Relaxed point defects in CaTiO3 (Pm-3m)

Each is one defect in a periodic cell, named by the atoms that it adds and removes. Nearby atoms may have rearranged, and its site needn't be the most stable one. Unless it was free, the lattice is the bulk crystal's, which may come from another functional.

One interstitial H atom (Ca16HO48Ti16, charge +1), loosely relaxed in r2SCAN:
81
Lattice="7.7043 7.7043 0 7.7043 0 -7.7043 0 7.7043 -7.7043" pbc="T T T"
O 7.692 9.28 -13.725
Ti 13.547 13.44 -13.491
Ti 9.824 9.578 -13.422
O 11.587 10.058 -13.239
O 7.676 6.066 -13.148
Ca 7.723 7.879 -11.636
O 9.333 9.919 -11.571
O 9.892 13.214 -11.556
O 13.152 13.242 -11.566
Ca 11.531 15.201 -11.42
Ca 11.587 11.473 -11.342
O 11.547 9.435 -9.985
O 7.681 5.491 -9.882
O 6.047 7.732 -9.923
O 9.325 7.728 -9.891
O 7.681 13.181 -9.817
Ti 5.8 5.764 -9.657
Ti 9.68 5.772 -9.619
Ti 5.801 9.611 -9.623
Ti 9.671 9.592 -9.631
Ti 13.519 9.615 -9.599
Ti 9.672 13.465 -9.587
O 5.482 3.882 -9.356
O 9.899 3.876 -9.356
O 3.831 6.129 -9.414
O 11.536 6.134 -9.424
O 9.903 11.578 -9.353
O 7.687 9.864 -9.321
O 7.689 2.146 -9.236
Ca 7.72 4.114 -7.923
Ca 7.712 7.807 -7.886
Ca 7.73 11.686 -7.823
O 6.056 6.088 -7.712
O 9.308 6.064 -7.71
O 13.721 6.107 -7.701
O 2.272 9.372 -7.687
O 5.476 9.388 -7.705
O 9.924 9.38 -7.702
O 13.122 9.38 -7.691
O 9.328 13.774 -7.695
Ca 3.885 11.372 -7.615
Ca 11.551 11.375 -7.622
Ca 3.916 7.565 -7.539
Ca 11.547 7.557 -7.539
H 7.712 2.541 -6.106
O 6.145 3.847 -6.085
O 9.232 3.832 -6.058
O 3.843 5.541 -6.128
O 11.516 5.534 -6.122
O 6.101 11.588 -6.063
O 7.7 9.277 -6.011
O 9.281 11.578 -6.032
Ti 1.983 5.703 -5.792
Ti 5.854 5.714 -5.783
Ti 9.66 5.684 -5.785
Ti 5.589 1.881 -5.719
Ti 5.826 9.578 -5.747
Ti 9.604 9.57 -5.745
O 3.811 2.359 -5.535
O 2.26 7.734 -5.487
O 5.458 7.738 -5.506
O 9.937 7.727 -5.505
O 13.12 7.747 -5.489
O 7.684 6.024 -5.434
Ca 7.735 11.676 -4.012
O 6.052 2.246 -3.87
Ca 7.732 3.977 -3.927
O 2.204 5.526 -3.859
O 5.471 5.517 -3.858
Ca 7.72 7.833 -3.925
O 6.093 9.932 -3.855
O 9.304 9.898 -3.852
Ca 3.907 7.504 -3.722
Ca 3.843 3.773 -3.63
O 3.836 1.73 -2.281
O 6.054 7.732 -2.207
O 9.322 7.725 -2.176
Ti 1.958 1.89 -1.899
Ti 5.804 5.752 -1.922
O 5.473 3.881 -1.651
Ca 7.711 7.773 -0.183

One interstitial H atom (Ca16HO48Ti16, charge -1), loosely relaxed in r2SCAN:
81
Lattice="7.7043 7.7043 0 7.7043 0 -7.7043 0 7.7043 -7.7043" pbc="T T T"
O 9.921 11.566 -13.734
Ti 13.495 13.538 -13.479
Ti 9.63 9.588 -13.437
O 13.229 11.559 -13.239
O 11.592 13.773 -13.212
O 9.364 7.793 -12.783
O 6.194 5.959 -11.611
O 5.514 9.269 -11.579
O 10.034 9.892 -11.557
Ca 15.284 11.669 -11.571
Ca 11.436 11.766 -11.6
O 9.429 13.179 -11.575
Ca 11.39 7.826 -11.512
Ca 7.527 7.898 -11.469
O 7.693 9.898 -9.969
O 13.2 11.53 -9.979
O 11.62 13.77 -10.031
O 9.33 7.686 -9.867
Ti 9.569 5.793 -9.698
Ti 9.639 9.664 -9.665
Ti 5.75 5.802 -9.635
Ti 5.767 9.687 -9.612
Ti 13.458 9.681 -9.632
Ti 9.608 13.46 -9.63
O 9.944 11.481 -9.506
O 7.715 5.455 -9.352
O 6.091 7.687 -9.367
O 7.731 13.167 -9.356
O 3.854 9.34 -9.307
O 11.562 9.299 -9.347
O 5.449 5.537 -7.753
O 2.436 5.591 -7.838
O 13.149 5.553 -7.75
Ca 4.013 7.546 -7.758
O 9.222 1.78 -7.672
O 6.003 2.236 -7.739
Ca 7.855 3.75 -7.681
O 9.866 6.098 -7.695
Ca 7.852 7.562 -7.72
Ca 11.696 7.591 -7.694
O 9.275 9.465 -7.709
O 6.011 10.004 -7.745
Ca 3.938 11.412 -7.666
Ca 11.592 11.428 -7.689
Ca 7.885 11.488 -7.678
H 1.941 7.302 -6.984
O 7.759 13.338 -6.197
O 7.699 5.492 -6.096
O 6.069 7.703 -6.145
O 13.725 7.714 -6.104
O 3.84 9.339 -6.121
O 11.539 9.348 -6.085
O 2.179 3.816 -5.962
Ti 1.934 5.968 -5.901
Ti 5.787 5.832 -5.78
Ti 9.619 5.783 -5.81
Ti 5.767 9.64 -5.765
Ti 9.627 9.674 -5.792
Ti 5.752 1.966 -5.736
O 7.675 2.219 -5.467
O 5.456 3.857 -5.52
O 3.868 6.136 -5.523
O 9.339 7.695 -5.493
O 7.683 9.894 -5.48
Ca 3.668 4.044 -3.908
Ca 7.567 3.998 -3.851
O 6.151 5.998 -3.9
Ca 11.341 7.822 -3.883
O 5.552 9.272 -3.9
O 2.25 2.086 -3.815
O 1.714 5.437 -3.826
Ca 7.624 7.897 -3.825
O 5.487 3.839 -2.293
O 3.867 6.04 -2.247
O 7.7 9.875 -2.239
O 9.365 7.661 -2.069
Ti 1.94 1.967 -1.89
Ti 5.729 5.792 -1.935
O 6.047 7.677 -1.713
O 2.223 3.831 -1.629
Ca 7.678 7.681 -0.082

One O vacancy (Ca16O47Ti16, charge +2), loosely relaxed in r2SCAN:
79
Lattice="7.7043 7.7043 0 7.7043 0 -7.7043 0 7.7043 -7.7043" pbc="T T T"
O 9.197 7.723 -13.644
Ti 9.855 9.584 -13.529
Ti 13.475 13.482 -13.478
O 9.888 11.483 -13.267
O 6.068 7.759 -13.175
Ca 11.642 15.348 -11.693
Ca 7.846 7.642 -11.575
O 9.786 9.344 -11.604
O 13.153 9.904 -11.572
O 13.204 13.238 -11.566
O 9.923 13.724 -11.544
Ca 7.548 3.885 -11.406
Ca 11.435 11.614 -11.388
O 7.714 6.011 -9.892
O 5.467 7.721 -9.873
O 7.714 9.333 -9.858
O 9.427 11.548 -9.931
O 13.16 7.714 -9.816
Ti 5.767 5.792 -9.633
Ti 9.638 5.81 -9.637
Ti 5.802 9.642 -9.611
Ti 13.47 9.639 -9.629
Ti 9.611 9.669 -9.623
Ti 9.631 13.526 -9.616
O 6.068 3.858 -9.462
O 6.101 11.566 -9.417
O 3.858 5.523 -9.338
O 11.57 5.511 -9.346
O 2.136 7.701 -9.28
O 9.838 7.695 -9.326
O 11.547 9.898 -9.344
Ca 4.067 7.662 -7.863
Ca 7.823 7.72 -7.857
Ca 11.669 7.659 -7.847
O 6.121 1.685 -7.675
Ca 7.596 3.952 -7.7
O 9.385 5.508 -7.693
O 6.07 6.075 -7.715
O 6.07 9.355 -7.702
O 9.341 9.906 -7.675
O 9.359 13.191 -7.685
O 6.072 13.764 -7.705
O 9.226 2.175 -7.631
Ca 11.407 3.904 -7.619
Ca 7.584 11.587 -7.561
Ca 11.374 11.605 -7.611
O 5.674 3.821 -6.131
O 3.86 6.06 -6.072
O 3.883 9.277 -6.11
O 11.528 9.286 -6.063
O 5.553 11.555 -6.108
O 11.57 6.058 -6.047
O 9.291 7.699 -5.965
Ti 5.566 1.893 -5.835
Ti 1.891 5.81 -5.776
Ti 5.763 5.781 -5.773
Ti 9.592 5.809 -5.785
Ti 5.842 9.635 -5.75
Ti 9.569 9.689 -5.755
O 2.3 3.827 -5.55
O 7.712 5.497 -5.486
O 6.014 7.717 -5.453
O 7.704 9.948 -5.457
O 7.715 13.166 -5.486
Ca 3.979 7.678 -3.967
O 5.702 2.259 -3.931
O 5.497 5.514 -3.86
Ca 7.865 7.699 -3.943
O 2.211 1.626 -3.836
O 2.227 6.036 -3.846
Ca 3.762 3.877 -3.652
Ca 7.536 3.987 -3.655
O 1.718 3.836 -2.205
O 7.712 6.051 -2.217
O 7.694 9.362 -2.219
Ti 1.909 1.941 -1.937
Ti 5.779 5.796 -1.899
O 3.859 2.214 -1.667
Ca 7.805 7.725 -0.159

One O vacancy (Ca16O47Ti16, charge +2), loosely relaxed in HSE06:
79
Lattice="7.7043 7.7043 0 7.7043 0 -7.7043 0 7.7043 -7.7043" pbc="T T T"
O 9.209 7.724 -13.64
Ti 9.869 9.587 -13.528
Ti 13.47 13.481 -13.478
O 9.896 11.482 -13.274
O 6.053 7.758 -13.179
Ca 11.63 15.344 -11.676
Ca 7.838 7.644 -11.573
O 9.792 9.35 -11.604
O 13.167 9.893 -11.572
O 13.213 13.244 -11.564
O 9.915 13.721 -11.54
Ca 7.557 3.887 -11.411
Ca 11.442 11.611 -11.4
O 7.714 6.01 -9.889
O 5.472 7.718 -9.861
O 7.714 9.344 -9.85
O 9.436 11.548 -9.922
O 13.161 7.712 -9.807
Ti 5.767 5.791 -9.633
Ti 9.635 5.812 -9.638
Ti 5.804 9.643 -9.612
Ti 13.468 9.639 -9.628
Ti 9.608 9.669 -9.628
Ti 9.63 13.53 -9.616
O 6.07 3.857 -9.469
O 11.568 5.518 -9.351
O 11.546 9.887 -9.354
O 6.1 11.569 -9.427
O 3.859 5.53 -9.348
O 2.131 7.698 -9.291
O 9.829 7.69 -9.327
Ca 4.065 7.661 -7.861
Ca 7.815 7.719 -7.849
Ca 11.649 7.651 -7.844
O 6.109 1.687 -7.674
Ca 7.602 3.949 -7.708
O 9.392 5.517 -7.691
O 6.063 6.065 -7.719
O 6.069 9.368 -7.706
O 9.343 9.896 -7.676
O 9.366 13.2 -7.684
O 6.06 13.753 -7.705
O 9.244 2.168 -7.629
Ca 11.423 3.911 -7.63
Ca 7.589 11.593 -7.574
Ca 11.376 11.611 -7.625
O 5.674 3.819 -6.127
O 3.864 6.053 -6.062
O 3.882 9.286 -6.103
O 11.532 9.295 -6.061
O 5.565 11.555 -6.103
O 11.572 6.05 -6.035
O 9.289 7.693 -5.953
Ti 5.555 1.893 -5.833
Ti 1.887 5.81 -5.778
Ti 5.764 5.779 -5.773
Ti 9.586 5.807 -5.784
Ti 5.846 9.634 -5.75
Ti 9.564 9.689 -5.761
O 2.289 3.824 -5.563
O 7.713 5.507 -5.489
O 6.009 7.716 -5.457
O 7.703 9.938 -5.467
O 7.717 13.171 -5.494
O 5.702 2.251 -3.932
O 5.504 5.522 -3.857
Ca 3.977 7.67 -3.949
Ca 7.853 7.697 -3.935
O 2.202 1.637 -3.837
O 2.215 6.028 -3.845
Ca 3.765 3.879 -3.663
Ca 7.542 3.998 -3.651
O 1.727 3.835 -2.201
O 7.711 6.042 -2.208
O 7.696 9.37 -2.215
Ti 1.911 1.943 -1.942
Ti 5.776 5.798 -1.895
O 3.863 2.207 -1.675
Ca 7.799 7.73 -0.145

One interstitial He atom (Ca4HeO12Ti4), relaxed in r2SCAN with the lattice free:
21
Lattice="-3.814 -3.8254 -3.9383 -3.8139 -3.8187 3.9317 -3.814 3.8187 -3.9316" pbc="T T T"
O -5.703 -0.085 -5.654
O -9.191 -2.356 -4.062
O -6.006 -2.356 -4.062
Ca -7.598 -3.891 -3.261
O -3.784 -2.053 -2.475
O -5.756 -0.068 -2.497
O -3.784 1.9 -2.491
Ti -5.645 -1.884 -1.919
Ti -1.924 -1.884 -1.919
Ti -5.621 1.813 -1.866
Ti -1.948 1.813 -1.866
O -7.598 -5.831 -1.766
O -5.679 -3.904 -1.723
O -7.598 -1.989 -1.726
He -3.784 -0.063 -1.351
O -5.343 -1.636 -0.155
O -2.226 -1.636 -0.155
Ca -7.598 -3.856 0.005
Ca -3.784 -3.68 -0.002
Ca -7.598 -0.05 0.012
O -5.627 -3.887 1.435

F in place of one O atom (Ca16FO47Ti16, charge +1), loosely relaxed in r2SCAN:
80
Lattice="7.7043 7.7043 0 7.7043 0 -7.7043 0 7.7043 -7.7043" pbc="T T T"
Ca 11.585 11.68 -15.265
O 9.287 7.766 -13.759
Ti 9.78 9.575 -13.456
Ti 13.53 13.436 -13.472
O 9.92 11.57 -13.2
O 13.16 11.577 -13.234
O 7.688 5.568 -13.144
Ca 7.725 7.593 -11.725
O 9.899 6.103 -11.561
O 6.103 9.406 -11.587
O 9.281 9.414 -11.582
Ca 7.713 11.38 -11.643
O 13.167 13.773 -11.567
Ca 11.593 7.786 -11.352
Ca 11.59 11.725 -11.445
Ca 3.839 7.783 -11.343
O 11.531 9.873 -9.985
O 6.053 3.882 -9.911
O 9.312 3.888 -9.904
O 7.683 6.143 -9.853
O 9.31 11.592 -9.9
Ti 5.829 5.76 -9.67
Ti 9.655 5.747 -9.63
Ti 5.814 9.595 -9.6
Ti 9.677 9.622 -9.622
Ti 13.519 9.592 -9.592
Ti 9.652 13.446 -9.621
O 5.466 7.736 -9.393
O 9.901 7.744 -9.363
O 13.163 7.736 -9.378
O 11.534 13.181 -9.424
O 7.684 1.732 -9.267
O 2.209 7.743 -9.349
O 7.683 9.44 -9.285
Ca 7.724 3.789 -7.915
Ca 7.724 11.473 -7.884
Ca 7.72 7.519 -7.834
Ca 7.724 15.212 -7.824
O 5.474 2.221 -7.691
O 9.896 2.251 -7.685
O 6.051 5.533 -7.711
O 9.315 5.552 -7.708
O 5.462 9.913 -7.707
O 9.918 9.943 -7.7
O 6.054 13.236 -7.708
O 9.319 13.249 -7.706
Ca 3.862 3.979 -7.562
Ca 3.898 7.823 -7.625
Ca 11.547 7.818 -7.627
O 6.102 0.052 -6.065
O 3.834 6.025 -6.121
O 11.535 6.018 -6.119
O 6.091 7.734 -6.065
O 9.301 7.746 -6.062
F 7.691 2.378 -6.026
O 7.698 10.031 -6.01
Ti 5.822 5.725 -5.771
Ti 9.684 5.746 -5.763
Ti 1.982 5.751 -5.759
Ti 5.847 9.592 -5.783
Ti 9.576 9.599 -5.785
Ti 5.627 1.859 -5.749
O 2.233 3.882 -5.494
O 5.465 3.857 -5.524
O 11.533 9.249 -5.537
O 3.862 9.259 -5.539
O 7.686 5.55 -5.445
Ca 7.726 7.577 -4.01
O 5.477 6.065 -3.861
O 9.881 6.098 -3.858
O 6.082 9.384 -3.862
O 9.303 9.393 -3.858
Ca 7.717 11.386 -3.947
Ca 3.868 4.027 -3.734
O 3.831 2.171 -2.277
O 6.053 3.881 -2.202
O 7.682 6.148 -2.138
Ti 5.828 5.755 -1.954
Ti 1.976 1.914 -1.907
O 3.829 5.482 -1.712
